Relaxed structures from a DFT study of these cases:
- an O vacancy near the interface of amorphous HfO2 on amorphous InGa3Zn2O8
- an O vacancy with added F near the interface of amorphous HfO2 on amorphous InGa3Zn2O8

They can include metastable forms and reference structures, such as a clean host or a free molecule. Learned potentials proposed many of the starting structures, and made any amorphous part.

A periodic cell (FGa30Hf40In10O159Zn20, charge +1), relaxed in r2SCAN:
260
Lattice="11 0 0 0 11 0 0 0 25.96" pbc="T T T"
O 6.3 8.415 0.018
Ga 0.871 4.933 0.158
O 0.621 1.435 0.467
Ga 1.84 9.406 0.559
O 4.397 10.951 0.648
O 4.557 5.761 0.752
Zn 4.883 1.851 0.937
O 10.311 5.897 0.95
O 0.48 8.177 0.881
O 3.453 8.464 0.909
In 9.717 2.44 1.044
O 7.756 9.953 1.342
O 1.872 5.64 1.606
O 7.233 5.861 1.74
Zn 7.349 0.841 1.761
Zn 7.146 7.971 1.777
In 9.839 9.802 1.854
Zn 5.768 4.553 2.032
O 1.095 10.417 1.954
O 3.242 1.979 2.07
Ga 4.582 9.775 2.091
Ga 1.458 1.338 2.17
O 6.272 2.617 2.158
Zn 2.73 3.869 2.194
Ga 0.536 6.841 2.281
In 3.529 6.804 2.435
O 9.081 7.772 2.382
O 9.414 0.868 2.472
O 0.876 3.166 2.541
O 8.96 3.716 2.505
Ga 8.972 5.595 2.545
O 5.339 8.105 2.814
O 5.846 0.065 2.992
O 1.76 7.876 3.205
O 4.168 4.743 3.254
O 3.417 10.193 3.466
Zn 4.146 1.058 3.636
Zn 7.631 2.911 3.617
O 10.682 5.804 3.563
Ga 1.572 9.706 3.708
Ga 0.396 4.161 4.029
O 10.344 9.638 4.027
O 1.213 0.763 4.071
O 8.283 5.991 4.328
In 10.133 0.788 4.513
In 9.12 7.915 4.533
Ga 6.804 10.639 4.479
O 3.742 6.872 4.672
Ga 5.582 7.834 4.672
O 7.191 8.886 4.711
O 8.072 0.98 4.922
O 10.328 2.974 4.995
Ga 3.662 4.976 5.044
O 1.835 4.668 5.142
O 3.71 2.074 5.153
O 6.757 3.539 5.161
O 1.718 9.35 5.558
Ga 7.362 5.173 5.657
O 6.06 6.443 5.755
Ga 2.87 7.995 5.853
O 5.886 0.264 5.958
In 2.009 1.209 5.974
Zn 5.168 2.8 6.133
O 4.648 8.677 6.255
O 9.782 7.817 6.515
O 10.893 0.262 6.613
Zn 0.1 9.227 6.638
Ga 7.474 1.171 6.719
O 4.244 4.461 6.729
Ga 10.461 3.324 6.782
Zn 1.685 5.146 7.096
Ga 4.776 10.338 7.073
O 1.147 2.656 7.202
O 3.096 0.025 7.344
O 10.755 5.032 7.313
O 2.197 7.097 7.281
O 8.091 5.213 7.393
Zn 5.741 7.275 7.414
O 6.352 2.301 7.619
O 9.1 2.317 7.562
Ga 9.536 6.389 7.639
O 8.325 10.756 7.661
Ga 9.915 0.65 8.149
O 7.199 7.789 8.565
O 0.61 9.347 8.568
O 5.719 10.369 8.644
Ga 4.329 4.436 8.678
In 7.71 3.567 8.778
O 4.642 6.491 8.788
Ga 7.384 9.585 8.777
Ga 2.236 10.245 8.787
Zn 1.845 2.502 8.923
O 2.484 4.947 8.935
Ga 2.945 7.122 8.994
O 3.865 2.64 9.102
Zn 5.449 1.401 9.26
O 3.442 8.97 9.328
O 9.995 6.868 9.409
O 6.029 4.529 9.588
O 1.865 0.634 9.878
Ga 0.323 8.078 9.883
O 9.987 0.919 9.952
O 7.158 1.952 10.137
In 6.282 6.569 10.213
O 1.715 6.922 10.357
O 8.256 9.957 10.392
O 1.065 3.059 10.607
O 8.779 4.118 10.622
Ga 1.722 4.877 10.722
Ga 4.527 9.738 10.725
O 4.604 0.532 10.767
Ga 8.323 0.762 10.888
Ga 9.491 5.81 10.934
Zn 0.446 0.076 11.054
In 3.152 1.97 11.198
O 6.036 8.66 11.192
O 8.062 6.86 11.384
O 0.466 9.128 11.404
O 3.271 4.081 11.523
Zn 7.271 3.287 11.713
O 0.079 5.206 11.655
Ga 7.854 8.7 11.709
O 5.07 6.356 11.861
In 10.418 2.928 12.102
O 3.549 9.084 12.189
O 8.463 1.737 12.483
Ga 4.527 4.82 12.559
F 6.651 10.976 12.562
O 0.04 0.911 12.748
Ga 1.288 8.022 12.673
Zn 5.055 7.968 12.853
O 2.935 1.026 12.996
O 6.001 3.75 13.013
O 2.205 6.41 13.05
O 8.714 9.056 13.211
O 10.703 7.224 13.332
O 1.094 3.351 13.502
Zn 9.913 10.482 13.546
O 9.615 4.23 13.703
Zn 3.351 10.22 13.662
Hf 0.369 5.344 13.829
Hf 7.11 0.961 14.248
Hf 1.532 1.571 14.31
O 1.952 8.626 14.345
O 4.214 5.196 14.398
Zn 9.261 7.704 14.6
Hf 3.103 6.888 14.848
O 4.878 7.981 14.766
O 5.547 2.037 15.038
O 8.496 10.858 15.048
O 0.149 10.721 15.083
Hf 5.611 4.025 15.152
O 5.771 10.617 15.207
O 8.334 2.366 15.353
O 1.654 5.53 15.447
O 2.82 10.852 15.422
O 10.105 5.992 15.527
O 2.928 2.468 15.622
O 7.167 5.192 15.566
Hf 8.98 4.278 15.719
O 0.365 2.038 15.951
O 7.955 8.068 16.035
Hf 9.698 0.969 16.22
Hf 1.315 9.5 16.21
Hf 4.395 0.869 16.298
Hf 6.062 8.903 16.321
O 2.507 7.686 16.686
O 10.8 8.133 16.732
O 10.847 4.142 17.026
O 5.307 4.072 17.125
Hf 0.583 6.217 17.054
Hf 1.721 3.021 17.199
O 5.375 7.286 17.472
O 4.611 9.838 17.515
O 9.965 10.471 17.599
O 5.859 1.249 17.698
O 8.354 4.402 17.674
Hf 6.739 5.693 17.827
Hf 8.966 8.597 17.781
O 7.249 9.724 17.948
O 1.984 10.185 17.942
O 3.38 1.915 18.014
O 9.341 1.916 17.99
O 2.076 4.872 18.062
Hf 3.572 8.195 18.412
O 0.893 1.859 18.708
O 8.123 6.942 18.677
Hf 5.203 2.909 18.846
Hf 9.96 3.731 18.885
O 10.678 5.841 18.89
O 1.593 7.615 19.061
Hf 6.437 0.103 19.323
Hf 10.078 0.539 19.319
Hf 2.606 0.539 19.41
O 6.001 4.856 19.459
O 10.045 8.491 19.572
O 3.799 6.553 19.668
O 6.885 2.187 19.827
Hf 1.731 5.709 19.924
O 4.609 1 20.057
O 3.32 9.529 20.057
O 8.746 4.618 20.217
O 8.349 10.887 20.167
O 0.734 10.846 20.298
O 0.623 4.023 20.373
Hf 9.41 6.557 20.44
O 9.76 2.194 20.546
O 4.129 3.507 20.463
Hf 0.849 8.818 20.549
O 6.127 9.815 20.957
O 2.324 1.688 21.189
Hf 4.713 5.4 21.166
Hf 7.634 3.308 21.323
O 0.345 6.848 21.311
O 8.005 7.723 21.331
Hf 0.518 2.41 21.549
O 2.633 5.647 21.743
Hf 8.07 9.666 21.839
Hf 4.35 9.097 21.856
Hf 4.193 2.073 22.022
O 6.61 4.943 21.997
O 5.274 7.234 22.044
O 10.214 9.477 21.977
O 2.274 8.494 22.111
O 4.194 0.01 22.532
O 6.223 2.195 22.519
O 9.106 5.719 22.457
O 4.223 4.032 22.914
O 8.703 2.864 22.992
Hf 7.225 6.697 22.952
Hf 1.648 6.826 23.074
O 0.498 3.536 23.184
O 0.393 0.999 23.282
O 7.207 8.735 23.523
O 8.639 10.828 23.499
Hf 10.629 10.211 23.754
Hf 9.648 4.447 23.909
O 0.384 8.287 24.014
O 4.256 8.963 24.023
O 3.184 1.784 24.06
Hf 7.13 2.223 24.402
O 3.108 6.381 24.421
O 0.319 5.856 24.5
O 5.81 5.986 24.488
Hf 3.941 10.911 24.56
O 6.081 0.356 24.667
Hf 1.278 2.208 24.699
O 8.514 6.576 24.73
Hf 4.159 4.51 24.792
O 1.939 10.411 25.005
O 8.061 3.94 25.128
Hf 7.495 9.995 25.172
Hf 4.647 7.497 25.344
O 5.459 3.044 25.408
Hf 10.204 7.417 25.398
O 9.587 9.449 25.485
O 10.698 3.556 25.551
O 2.364 3.85 25.588
Zn 7.226 5.517 25.829
O 8.209 1.271 25.901

A periodic cell (FGa30Hf40In10O159Zn20, charge +1), relaxed in HSE06:
260
Lattice="11 0 0 0 11 0 0 0 25.96" pbc="T T T"
O 6.3 8.421 0.019
Ga 0.873 4.941 0.143
O 0.624 1.452 0.478
Ga 1.838 9.411 0.568
O 4.411 10.953 0.646
O 4.557 5.774 0.749
Zn 4.886 1.858 0.941
O 10.32 5.913 0.936
O 0.463 8.2 0.887
O 3.452 8.472 0.904
In 9.722 2.438 1.043
O 7.779 9.95 1.326
O 1.874 5.646 1.585
O 7.239 5.854 1.741
Zn 7.362 0.835 1.751
Zn 7.146 7.969 1.775
In 9.84 9.796 1.861
Zn 5.77 4.557 2.046
O 1.098 10.426 1.958
O 3.244 1.979 2.07
Ga 4.587 9.78 2.088
Ga 1.462 1.342 2.179
O 6.283 2.617 2.157
Zn 2.727 3.872 2.19
Ga 0.544 6.841 2.267
In 3.531 6.808 2.424
O 9.076 7.766 2.389
O 9.422 0.869 2.471
O 8.978 3.725 2.49
Ga 8.981 5.603 2.546
O 0.897 3.164 2.562
O 5.332 8.109 2.813
O 5.856 0.06 2.985
O 1.776 7.878 3.173
O 4.156 4.755 3.251
O 10.7 5.799 3.543
O 3.422 10.196 3.458
Zn 4.147 1.06 3.632
Zn 7.653 2.915 3.606
Ga 1.586 9.703 3.696
Ga 0.398 4.161 4.034
O 10.329 9.636 4.007
O 1.216 0.755 4.081
O 8.314 5.995 4.336
In 10.139 0.773 4.51
In 9.113 7.926 4.532
Ga 6.812 10.646 4.471
O 3.745 6.875 4.666
Ga 5.584 7.844 4.667
O 7.19 8.892 4.692
O 8.082 0.972 4.923
O 10.338 2.963 4.989
Ga 3.653 4.987 5.04
O 6.762 3.563 5.132
O 3.719 2.057 5.165
O 1.835 4.662 5.158
O 1.705 9.316 5.532
Ga 7.37 5.184 5.648
O 6.077 6.46 5.741
Ga 2.883 8 5.841
O 5.893 0.264 5.945
In 2.013 1.216 5.968
Zn 5.185 2.817 6.117
O 4.651 8.682 6.247
O 9.791 7.807 6.501
O 10.866 0.23 6.596
Zn 0.11 9.219 6.649
Ga 7.476 1.162 6.716
O 4.265 4.475 6.712
Ga 10.465 3.308 6.774
Zn 1.676 5.186 7.101
Ga 4.776 10.349 7.055
O 1.103 2.575 7.221
O 3.084 0.003 7.314
O 10.755 5.018 7.287
O 2.236 7.106 7.283
O 8.099 5.217 7.381
Zn 5.731 7.252 7.41
O 6.37 2.309 7.6
O 9.098 2.32 7.559
Ga 9.551 6.378 7.619
O 8.317 10.758 7.664
Ga 9.911 0.657 8.124
O 7.158 7.807 8.573
O 0.663 9.323 8.57
O 5.716 10.401 8.618
Ga 4.319 4.431 8.664
In 7.703 3.574 8.768
O 4.617 6.481 8.796
Ga 7.364 9.597 8.777
Ga 2.251 10.28 8.795
Zn 1.868 2.599 8.927
O 2.443 4.814 8.903
Ga 2.98 7.217 8.984
O 3.894 2.632 9.109
Zn 5.466 1.406 9.265
O 10.01 6.861 9.387
O 3.462 9.015 9.355
O 6.031 4.555 9.544
O 1.878 0.653 9.89
O 10.002 0.886 9.926
Ga 0.351 8.051 9.87
O 7.172 1.969 10.13
In 6.281 6.571 10.207
O 1.741 6.876 10.281
O 8.229 9.977 10.389
O 1.046 3.063 10.639
O 8.767 4.13 10.603
Ga 1.719 4.877 10.71
O 4.612 0.546 10.777
Ga 4.547 9.76 10.766
Ga 8.348 0.781 10.857
Ga 9.49 5.804 10.906
Zn 0.458 0.066 11.049
In 3.154 1.969 11.192
O 6.043 8.659 11.192
O 8.075 6.874 11.345
O 0.486 9.095 11.392
O 3.268 4.085 11.517
Zn 7.297 3.283 11.735
O 0.08 5.245 11.652
Ga 7.861 8.702 11.691
O 5.119 6.334 11.875
In 10.437 2.914 12.131
O 3.594 9.102 12.222
O 8.491 1.727 12.463
F 6.612 0.012 12.593
Ga 4.535 4.806 12.552
Ga 1.223 8.036 12.731
O 0.057 0.893 12.752
Zn 5.066 7.951 12.857
O 2.936 1.053 12.998
O 5.992 3.725 13.026
O 2.172 6.442 13.048
O 8.699 9.072 13.198
O 10.665 7.234 13.373
O 1.073 3.352 13.53
Zn 9.892 10.501 13.559
O 9.602 4.23 13.691
Zn 3.362 10.249 13.67
Hf 0.35 5.346 13.824
Hf 7.096 0.954 14.274
Hf 1.538 1.568 14.325
O 4.193 5.198 14.382
O 1.941 8.642 14.359
Zn 9.223 7.716 14.611
Hf 3.084 6.895 14.843
O 4.869 7.966 14.776
O 5.549 2.033 15.076
O 0.131 10.71 15.102
O 8.485 10.854 15.066
Hf 5.569 4.018 15.163
O 5.762 10.616 15.22
O 8.354 2.351 15.353
O 1.637 5.545 15.435
O 2.793 10.871 15.423
O 10.091 5.97 15.531
O 2.93 2.472 15.637
O 7.141 5.164 15.57
Hf 8.962 4.27 15.716
O 0.379 2.017 15.97
O 7.939 8.061 16.053
Hf 9.7 0.958 16.23
Hf 1.304 9.493 16.226
Hf 4.387 0.848 16.32
Hf 6.043 8.892 16.33
O 2.492 7.682 16.688
O 10.787 8.123 16.743
O 10.841 4.125 17.027
Hf 0.562 6.199 17.046
O 5.296 4.071 17.141
Hf 1.717 3.008 17.212
O 5.372 7.281 17.488
O 4.578 9.822 17.479
O 9.948 10.463 17.614
O 5.847 1.234 17.72
O 8.352 4.401 17.669
Hf 6.729 5.678 17.834
Hf 8.949 8.593 17.794
O 3.375 1.901 18.024
O 9.349 1.911 17.997
O 7.226 9.712 17.966
O 1.982 10.175 17.953
O 2.056 4.87 18.055
Hf 3.561 8.186 18.415
O 0.896 1.841 18.721
O 8.116 6.931 18.683
Hf 5.197 2.899 18.859
Hf 9.959 3.727 18.887
O 10.677 5.833 18.895
O 1.593 7.617 19.078
Hf 6.447 0.108 19.347
Hf 10.089 0.542 19.324
Hf 2.608 0.526 19.423
O 6.001 4.839 19.468
O 10.03 8.475 19.581
O 3.784 6.529 19.659
O 6.882 2.184 19.84
Hf 1.723 5.708 19.92
O 3.365 9.526 20.047
O 4.611 1.004 20.068
O 8.744 4.607 20.213
O 8.36 10.883 20.174
O 0.74 10.829 20.301
O 0.623 4.016 20.368
Hf 9.399 6.547 20.439
O 9.776 2.187 20.547
O 4.128 3.502 20.471
Hf 0.824 8.804 20.559
O 6.141 9.828 20.977
O 2.324 1.681 21.194
Hf 4.7 5.398 21.167
Hf 7.615 3.324 21.33
O 0.339 6.84 21.316
O 8.009 7.72 21.339
Hf 0.524 2.412 21.552
O 2.625 5.648 21.741
Hf 8.078 9.661 21.843
Hf 4.357 9.102 21.858
Hf 4.19 2.071 22.029
O 6.593 4.951 22
O 5.269 7.237 22.033
O 10.22 9.47 21.984
O 2.277 8.491 22.093
O 4.195 0.012 22.539
O 6.216 2.209 22.528
O 9.086 5.706 22.452
O 4.211 4.031 22.915
Hf 7.219 6.699 22.95
O 8.689 2.872 22.988
Hf 1.654 6.832 23.07
O 0.489 3.53 23.189
O 0.394 1.001 23.292
O 7.208 8.735 23.52
O 8.648 10.817 23.499
Hf 10.637 10.21 23.756
Hf 9.646 4.446 23.905
O 0.403 8.292 24.018
O 4.254 8.966 24.022
O 3.18 1.779 24.065
Hf 7.123 2.235 24.407
O 3.113 6.387 24.418
O 0.32 5.86 24.487
O 5.809 5.996 24.489
Hf 3.944 10.911 24.565
O 6.092 0.362 24.671
Hf 1.278 2.214 24.705
O 8.524 6.585 24.72
Hf 4.159 4.522 24.787
O 1.948 10.417 25.02
O 8.059 3.95 25.115
Hf 7.502 9.992 25.163
Hf 4.648 7.505 25.347
O 5.454 3.057 25.409
Hf 10.212 7.42 25.391
O 9.592 9.445 25.47
O 10.697 3.562 25.554
O 2.363 3.856 25.576
Zn 7.238 5.53 25.824
O 8.215 1.292 25.901

A periodic cell (Ga30Hf40In10O160Zn20), relaxed in r2SCAN:
260
Lattice="11 0 0 0 11 0 0 0 25.96" pbc="T T T"
O 6.268 8.409 0.021
Ga 0.843 4.93 0.155
O 0.607 1.446 0.493
Ga 1.807 9.415 0.574
O 4.37 10.962 0.658
O 4.525 5.764 0.765
Zn 4.851 1.863 0.942
O 0.444 8.185 0.875
O 3.422 8.471 0.919
O 10.274 5.897 0.952
In 9.704 2.447 1.069
O 7.72 9.965 1.335
O 1.835 5.64 1.609
O 7.205 5.865 1.733
Zn 7.318 0.852 1.753
Zn 7.112 7.977 1.783
In 9.803 9.814 1.864
Zn 5.729 4.57 2.038
O 1.059 10.42 1.972
O 3.213 1.993 2.09
Ga 4.549 9.785 2.102
Ga 1.432 1.342 2.199
O 6.233 2.631 2.162
Zn 2.696 3.88 2.23
Ga 0.492 6.844 2.276
In 3.488 6.818 2.448
O 9.05 7.79 2.388
O 9.384 0.875 2.489
O 8.916 3.717 2.52
O 0.841 3.171 2.564
Ga 8.933 5.595 2.554
O 5.303 8.114 2.829
O 5.814 0.074 3.001
O 1.712 7.885 3.198
O 4.133 4.774 3.276
O 3.379 10.206 3.475
Zn 7.58 2.911 3.634
O 10.638 5.81 3.565
Zn 4.122 1.069 3.657
Ga 1.537 9.707 3.728
O 10.298 9.656 4.047
O 1.175 0.767 4.093
Ga 0.363 4.176 4.052
O 8.229 6.014 4.322
In 10.091 0.802 4.546
In 9.084 7.927 4.543
Ga 6.764 10.649 4.495
O 3.684 6.907 4.695
Ga 5.533 7.849 4.695
O 7.148 8.893 4.72
O 8.02 1.008 4.923
O 10.302 2.988 5.021
O 1.801 4.699 5.147
Ga 3.627 5.016 5.069
O 3.675 2.092 5.165
O 6.685 3.575 5.154
O 1.666 9.348 5.578
Ga 7.326 5.194 5.662
O 5.992 6.435 5.76
Ga 2.826 8.007 5.915
O 5.841 0.262 5.972
In 1.973 1.231 5.99
Zn 5.11 2.843 6.166
O 4.607 8.689 6.281
O 9.754 7.827 6.516
O 10.85 0.305 6.658
Ga 7.423 1.176 6.732
Zn 0.037 9.267 6.66
Ga 10.437 3.338 6.814
O 4.145 4.487 6.776
Zn 1.676 5.138 7.134
Ga 4.747 10.343 7.115
O 1.153 2.715 7.207
O 10.74 5.048 7.336
O 2.159 7.104 7.338
O 3.06 0.038 7.354
O 8.082 5.222 7.376
Zn 5.677 7.255 7.436
O 6.31 2.322 7.616
O 9.065 2.334 7.569
O 8.281 10.757 7.636
Ga 9.518 6.409 7.661
Ga 9.833 0.661 8.213
O 7.159 7.779 8.534
O 0.548 9.383 8.584
Ga 4.302 4.474 8.746
O 5.7 10.382 8.677
In 7.689 3.579 8.778
O 4.604 6.513 8.84
Ga 7.378 9.566 8.794
Ga 2.181 10.246 8.786
Zn 1.831 2.441 8.926
O 2.45 5.041 9.025
O 3.837 2.662 9.123
Ga 2.89 7.116 9.073
Zn 5.427 1.417 9.299
O 3.411 8.987 9.304
O 9.987 6.918 9.417
O 6.019 4.56 9.59
O 1.859 0.631 9.896
O 9.892 0.977 10.007
Ga 0.237 8.174 9.959
O 7.131 1.95 10.126
In 6.301 6.611 10.253
O 8.354 9.889 10.314
O 1.682 7.051 10.497
O 1.03 3.023 10.581
O 8.738 4.226 10.573
Ga 4.478 9.736 10.704
O 4.606 0.531 10.843
Ga 1.681 4.805 10.76
Zn 0.365 0.131 11.036
Ga 8.174 0.712 11.04
Ga 9.441 5.912 10.96
In 3.133 1.948 11.238
O 5.98 8.7 11.188
O 8.029 6.977 11.431
O 3.263 4.048 11.529
O 0.493 9.218 11.456
Zn 7.205 3.364 11.638
O 0.039 5.195 11.619
O 4.975 6.403 11.816
Ga 7.777 8.947 11.845
In 10.313 2.991 12.021
O 3.435 9.026 12.15
O 8.437 1.993 12.46
Ga 1.583 7.972 12.499
O 7.191 10.798 12.457
Ga 4.405 4.919 12.612
O 10.944 0.942 12.747
Zn 5.055 7.986 12.842
O 5.983 3.921 12.926
O 2.843 0.926 13.009
O 2.42 6.307 13.078
O 8.941 8.86 13.221
O 1.153 3.399 13.325
O 10.971 7.207 13.272
Zn 10.079 10.334 13.549
O 9.705 4.259 13.743
Zn 3.306 10.155 13.682
Hf 0.458 5.366 13.814
Hf 7.215 0.865 14.171
Hf 1.408 1.663 14.178
O 2.044 8.549 14.348
O 4.343 5.168 14.508
Zn 9.363 7.565 14.564
O 4.953 8.003 14.749
O 5.549 2.025 14.804
Hf 3.219 6.852 14.911
Hf 5.858 4.008 15.031
O 8.68 10.837 14.969
O 0.374 10.825 15.111
O 5.936 10.62 15.293
O 8.285 2.344 15.358
O 1.727 5.477 15.479
O 10.197 5.992 15.54
O 3.171 10.582 15.548
O 2.827 2.317 15.557
O 7.369 5.18 15.557
O 0.173 2.297 15.74
Hf 9.157 4.175 15.742
O 8.002 8.015 16.023
Hf 4.461 0.989 16.171
Hf 9.761 0.962 16.195
Hf 1.457 9.478 16.182
Hf 6.168 8.873 16.36
O 2.603 7.64 16.73
O 10.914 8.13 16.705
O 5.45 3.995 17.027
Hf 1.726 3.042 17.137
O 10.915 4.182 17.108
Hf 0.677 6.225 17.078
O 5.424 7.211 17.409
O 5.875 1.246 17.63
O 10.084 10.45 17.552
O 8.43 4.359 17.692
Hf 9.079 8.556 17.727
Hf 6.816 5.649 17.765
O 3.428 1.962 17.942
O 4.912 9.742 17.922
O 7.428 9.735 17.866
O 2.135 10.117 17.933
O 9.367 1.883 17.978
O 2.153 4.84 18.088
Hf 3.639 8.162 18.461
O 0.946 1.818 18.55
O 8.189 6.92 18.65
Hf 5.235 2.902 18.791
Hf 9.984 3.7 18.91
O 10.728 5.832 18.922
O 1.621 7.576 19.064
Hf 6.334 10.966 19.193
Hf 10.013 0.461 19.303
Hf 2.609 0.554 19.335
O 6.027 4.84 19.41
O 10.092 8.496 19.553
O 3.84 6.547 19.685
O 6.862 2.154 19.804
Hf 1.737 5.667 19.936
O 4.574 0.971 20.011
O 3.221 9.491 20.129
O 8.285 10.836 20.119
O 0.73 10.851 20.229
O 8.788 4.598 20.257
O 4.157 3.494 20.439
O 0.653 3.963 20.373
Hf 9.426 6.566 20.431
O 9.79 2.138 20.516
Hf 0.919 8.823 20.535
O 6.08 9.771 20.932
O 2.314 1.672 21.16
Hf 4.729 5.376 21.154
Hf 7.598 3.283 21.282
O 0.355 6.849 21.313
O 8.002 7.723 21.32
Hf 0.51 2.353 21.564
O 2.639 5.647 21.749
Hf 8.024 9.668 21.808
Hf 4.329 9.085 21.876
O 10.192 9.511 21.943
Hf 4.187 2.05 21.98
O 6.613 4.936 21.979
O 5.26 7.215 22.056
O 2.251 8.493 22.173
O 4.196 0.006 22.537
O 6.208 2.183 22.511
O 9.107 5.751 22.485
O 8.697 2.845 22.948
O 4.213 4.007 22.899
Hf 7.208 6.703 22.949
Hf 1.617 6.814 23.075
O 0.491 3.512 23.184
O 0.379 0.981 23.29
O 7.152 8.742 23.5
O 8.597 10.824 23.486
Hf 10.583 10.2 23.733
Hf 9.644 4.417 23.87
O 0.332 8.278 24
O 4.232 8.963 24.043
O 3.16 1.778 24.055
Hf 7.116 2.222 24.388
O 3.081 6.369 24.427
O 0.287 5.849 24.503
O 5.777 5.974 24.488
Hf 3.924 10.912 24.567
O 6.063 0.359 24.681
Hf 1.265 2.194 24.715
O 8.451 6.643 24.749
Hf 4.137 4.498 24.77
O 1.924 10.421 25.023
O 8.03 3.964 25.064
Hf 7.462 9.977 25.16
O 5.441 3.042 25.402
Hf 10.167 7.416 25.396
Hf 4.614 7.484 25.354
O 9.551 9.454 25.479
O 10.667 3.55 25.551
O 2.337 3.847 25.578
Zn 7.207 5.52 25.821
O 8.194 1.305 25.907
